Relaxed surfaces of MoAsSe3Cu3 (Pma2)

Miller indices refer to the conventional cell with roughly a = 7.9 Å, b = 7.9 Å, c = 5.6 Å. A slab's termination, or an adsorbate's site, needn't be the most stable one. Unless it was free, the lattice is the bulk crystal's, which may come from another functional.

A (001) slab (4 As, 12 Cu, 4 Mo and 12 Se atoms), relaxed in r2SCAN with the first 16 atoms held:
32
Lattice="7.8596 0 0 0 7.9301 0 0 0 24.3493" pbc="T T F"
As 1.965 0.035 10.082
Se 1.965 3.961 10.067
Se 5.895 3.969 10.067
As 5.895 7.895 10.082
Cu 1.965 1.98 11.47
Cu 5.895 5.95 11.47
Se 3.932 1.971 12.88
Se 7.857 1.971 12.88
Se 0.002 5.959 12.88
Se 3.928 5.959 12.88
Cu 0 3.965 14.247
Cu 3.93 3.965 14.247
Cu 0 0 14.304
Cu 3.93 0 14.304
Mo 1.965 1.965 14.284
Mo 5.895 5.965 14.284
Se 0.045 1.975 7.295
Se 3.885 1.975 7.295
Se 3.975 5.955 7.295
Se 7.814 5.955 7.295
Cu 0 3.965 8.648
Cu 3.93 3.965 8.648
Cu 0 0 8.701
Cu 3.93 0 8.701
Mo 1.965 1.973 8.676
Mo 5.895 5.957 8.676
As 5.895 0.02 15.686
Se 5.895 3.939 15.695
Se 1.965 3.992 15.695
As 1.965 7.91 15.686
Cu 1.965 1.969 16.848
Cu 5.895 5.961 16.848

A (110) slab (8 As, 24 Cu, 8 Mo and 24 Se atoms), relaxed in r2SCAN:
64
Lattice="11.1651 0 0 0 11.1793 0 0 0 25.7447" pbc="T T F"
Cu 5.617 5.663 7.576
Cu 0.005 11.165 7.564
Se 9.815 6.933 8.635
Se 4.163 1.391 8.695
Se 9.74 1.423 8.7
As 1.352 4.216 8.713
Se 6.986 4.191 8.7
Se 4.139 7.01 8.713
As 1.391 9.753 8.749
Se 6.937 9.813 8.66
Mo 5.542 11.172 10.041
Cu 2.774 0.003 10.089
Cu 0.015 2.808 10.104
Cu 5.513 2.798 10.09
Cu 2.766 5.528 10.118
Mo 0.001 5.566 10.052
Cu 8.371 5.657 10.074
Cu 5.6 8.405 10.078
Cu 11.107 8.372 10.067
Cu 8.335 11.155 10.071
Mo 11.145 11.164 10.117
Mo 5.542 5.576 10.154
As 4.178 9.775 11.426
Se 1.362 1.384 11.502
Se 6.942 1.397 11.453
As 4.178 4.189 11.499
Se 9.726 4.202 11.469
Se 1.372 6.992 11.469
Se 6.942 6.986 11.508
Se 9.726 9.778 11.485
Cu 5.527 11.159 12.826
Cu 11.102 0.01 12.886
Cu 5.538 5.569 12.918
Cu 11.129 5.6 12.858
Se 4.124 1.396 14.236
Se 9.704 6.973 14.243
As 6.887 9.779 14.245
Se 9.693 1.402 14.276
Se 1.339 4.188 14.259
As 6.887 4.186 14.319
Se 4.124 6.986 14.292
Se 1.34 9.792 14.276
Mo 11.086 5.575 15.628
Cu 11.05 8.398 15.64
Cu 8.3 11.118 15.626
Mo 5.523 11.166 15.591
Cu 2.695 0.067 15.671
Cu 5.466 2.815 15.666
Cu 11.124 2.782 15.677
Cu 2.731 5.565 15.674
Mo 5.524 5.582 15.704
Cu 8.291 5.593 15.655
Cu 5.552 8.387 15.655
Mo 11.064 11.156 15.693
Se 6.926 1.421 17.031
As 9.674 4.163 16.995
Se 1.325 7.013 17.045
Se 6.903 6.98 17.049
Se 4.08 9.781 17.045
As 9.714 9.806 17.031
Se 1.25 1.343 17.109
Se 4.128 4.223 17.084
Cu 5.448 0.073 18.169
Cu 11.06 5.576 18.181

A (001) slab (4 As, 12 Cu, 4 Mo and 12 Se atoms), relaxed in r2SCAN with the first 10 atoms held:
32
Lattice="7.8596 0 0 0 7.9301 0 0 0 25.7593" pbc="T T F"
As 1.965 0.035 11.492
Se 1.965 3.961 11.477
Se 5.895 3.969 11.477
As 5.895 7.895 11.492
Cu 1.965 1.98 12.88
Cu 5.895 5.95 12.88
Se 3.932 1.971 14.29
Se 7.857 1.971 14.29
Se 0.002 5.959 14.29
Se 3.928 5.959 14.29
Cu 5.895 5.83 7.564
Se 0.018 1.97 8.706
Se 3.912 1.97 8.706
Se 0.043 5.943 8.692
Se 3.887 5.943 8.692
Cu 3.939 0.025 10.122
Cu 7.851 0.025 10.122
Mo 1.965 1.963 10.077
Cu 3.935 3.939 10.069
Cu 7.854 3.939 10.069
Mo 5.895 5.97 10.133
Cu 3.952 0.016 15.722
Cu 7.837 0.016 15.722
Mo 1.965 1.975 15.666
Cu 3.975 3.957 15.661
Cu 7.815 3.957 15.661
Mo 5.895 5.982 15.719
Se 1.965 4.011 17.047
As 1.965 0.005 17.073
Se 5.895 4.031 17.101
As 5.895 7.839 17.123
Cu 1.965 2.004 18.219

A (011) slab (6 As, 18 Cu, 6 Mo and 18 Se atoms), relaxed in r2SCAN with the first 16 atoms held:
48
Lattice="7.8596 0 0 0 9.7021 0 0 0 27.1867" pbc="T T F"
Cu 0 0.036 11.859
Cu 3.93 0.036 11.859
Se 0.002 2.453 11.89
Se 3.928 2.453 11.89
Mo 5.895 1.649 13.042
Cu 1.965 6.495 13.014
Se 1.965 8.922 13.009
Se 5.895 8.929 13.014
Cu 0 3.244 14.19
Cu 3.93 3.244 14.19
Se 3.932 5.675 14.162
Se 7.857 5.675 14.162
Cu 5.895 0.038 15.302
As 5.895 2.427 15.288
As 1.965 2.485 15.328
Mo 1.965 4.861 15.306
Se 1.965 1.958 7.196
Se 0.009 5.552 7.356
Se 3.921 5.552 7.356
Cu 0.135 3.248 7.746
Cu 3.794 3.248 7.746
Se 5.895 2.393 8.503
Mo 5.895 4.829 8.466
Cu 1.965 0.254 8.734
Cu 0.012 6.46 9.589
Cu 3.918 6.46 9.589
Se 0.02 8.929 9.574
Se 3.91 8.929 9.574
As 1.965 5.702 10.749
As 5.895 5.679 10.723
Mo 1.965 8.084 10.735
Cu 5.895 3.284 10.756
Cu 0.017 6.534 16.421
Cu 3.913 6.534 16.421
Se 0.004 8.945 16.453
Se 3.926 8.945 16.453
Se 5.895 5.676 17.525
Cu 1.965 3.254 17.585
Se 1.965 5.702 17.581
Mo 5.895 8.142 17.583
Cu 0.001 0.03 18.755
Cu 3.929 0.03 18.755
Se 0.019 2.46 18.806
Se 3.91 2.46 18.806
Cu 5.895 6.627 19.645
Mo 1.965 1.618 19.834
As 5.895 8.926 19.872
As 1.965 9.007 19.917

A (201) slab (8 As, 24 Cu, 8 Mo and 24 Se atoms), relaxed in r2SCAN with the first 32 atoms held:
64
Lattice="7.9301 0 0 0 13.6656 0 0 0 25.8436" pbc="T T F"
Mo 1.965 3.451 10.505
Mo 5.965 10.284 10.505
Se 1.971 1.171 11.307
Se 5.959 1.174 11.303
As 0.035 4.586 11.303
Se 3.961 4.574 11.294
Se 1.971 8.006 11.303
Se 5.959 8.004 11.307
Se 3.969 11.407 11.294
As 7.895 11.419 11.303
Cu 0 2.338 12.124
Cu 3.965 2.291 12.091
Cu 1.98 5.722 12.101
Cu 3.965 9.123 12.091
Cu 0 9.171 12.124
Cu 5.95 12.554 12.101
Mo 5.965 1.191 13.72
Mo 1.965 8.024 13.72
Se 3.969 2.314 14.509
As 7.895 2.326 14.518
Se 1.971 5.744 14.521
Se 5.959 5.746 14.518
Se 3.961 9.147 14.509
As 0.035 9.159 14.518
Se 1.971 12.579 14.518
Se 5.959 12.576 14.521
Cu 3.965 0.03 15.306
Cu 0 0.078 15.339
Cu 5.95 3.461 15.316
Cu 0 6.91 15.339
Cu 3.965 6.863 15.306
Cu 1.98 10.294 15.316
Mo 5.963 5.709 7.328
Mo 1.967 12.542 7.328
Se 5.944 3.453 8.006
Se 3.986 6.815 7.982
Se 1.986 10.286 8.006
Se 3.944 13.648 7.982
Se 1.982 3.427 8.093
Se 5.948 10.259 8.093
As 7.83 6.789 8.171
As 0.1 13.621 8.171
Cu 2.032 1.137 8.899
Cu 7.896 4.539 8.919
Cu 3.981 4.567 8.87
Cu 5.898 7.969 8.899
Cu 0.034 11.371 8.919
Cu 3.95 11.4 8.87
Mo 5.958 5.771 16.937
Mo 1.972 12.604 16.937
As 0.021 0.08 17.731
Se 3.961 0.072 17.73
Se 5.951 3.489 17.744
Se 3.969 6.905 17.73
As 7.909 6.913 17.731
Se 1.979 10.322 17.744
Cu 1.967 1.35 18.15
Cu 0.124 4.583 18.148
Cu 5.963 8.183 18.15
Cu 7.806 11.416 18.148
Cu 3.855 4.558 18.151
Cu 4.075 11.391 18.151
Se 1.981 3.501 18.974
Se 5.949 10.334 18.974
